Orthorhombic Ni4InSn2Sb from first principles

Ni4InSn2Sb was derived from Au4In3Sb (Pmm2; itself a constructed crystal) by replacing 66.7% of the In by Sn in an ordered pattern, then replacing Au by Ni.

r2SCAN: meta-GGA DFT (our DFT code), gave the structure
HSE06: hybrid DFT (our DFT code), relaxed for itself
PBEsol: plane-wave DFT (our DFT code), relaxed for itself
PET-OMat-S: machine-learned potential, relaxed for itself

Computing times, on virtual CPUs of a shared AMD EPYC server
Method | k-points | One run
r2SCAN (our DFT code) | 10×10×4 | 2.9 min on 1 CPU
r2SCAN (VASP) | 10×10×4 | not given
PBEsol (our DFT code) | 10×10×4 | 82 s on 1 CPU
r2SCAN+rVV10 (our DFT code) | 10×10×4 | 95 s on 1 CPU
HSE06 (our DFT code) | 8×8×3 | 96 s on 4 CPUs
PET-OMat-S | n/a | under 1 s on 1 CPU
PBEsol+DMFT (w2dynamics) | 10×10×4 | not given
One run is the wall time to compute the 8-atom cell from scratch, at fixed geometry with those k-points, plus any analysis of its bands, orbitals and charges, which differs between methods. DMFT's k-points and times are for primitive cells, which can have fewer atoms, and one run covers its bands and all the iterations of its loop.

The properties listed below are for a state with no moment on Ni. HSE06 tends to make a metal's bands too wide and its moments too large, so a GGA is often nearer to measurement. The density of states is a broadened average over interpolated bands, and can be 20% or more from the value at the Fermi level itself.

The crystal is orthorhombic (Pmm2). Its primitive cell in POSCAR format:
Ni4InSn2Sb
1.0
3.4149 0 0
0 3.9819 0
0 0 9.5496
Sn In Sb Ni
2 1 1 4
Direct
0 0 0.7275
0.5 0 0.241
0 0.5 0.4496
0.5 0.5 0.9522
0 0 0.007
0 0.5 0.1646
0.5 0 0.5163
0.5 0.5 0.6787

Property | r2SCAN | HSE06 | PBEsol | PET-OMat-S
Formation energy (eV/atom) | −0.089 | −0.169 | −0.189 | −0.139
Volume per atom (Å³) | 16.23 | 16.10 | 15.97 | 16.68
Bulk modulus (GPa) | n/a | n/a | n/a | 105
Density of states at E_F (states/eV per atom) | 0.51 | 0.40 | 0.53 | n/a
Highest phonon at Γ (cm⁻¹) | n/a | n/a | 234 | 218

It has no band gap in r2SCAN. It has none in HSE06 either. Dynamical mean-field theory (PBEsol+DMFT in w2dynamics; U = 8.5 eV and J = 0.93 eV on Ni d; a static U of 2 eV on Sb p) describes the paramagnet at 600 K. Such results depend on U and J, and some true Mott insulators stay metals. The paramagnet is a Fermi liquid. It has a mass enhancement of 1.2 and no large unscreened d moment.

At 0 K, PBEsol finds no imaginary vibration at the zone centre, though PET-OMat-S finds it unstable, with imaginary vibration in a supercell of 64 atoms (down to 29i cm⁻¹).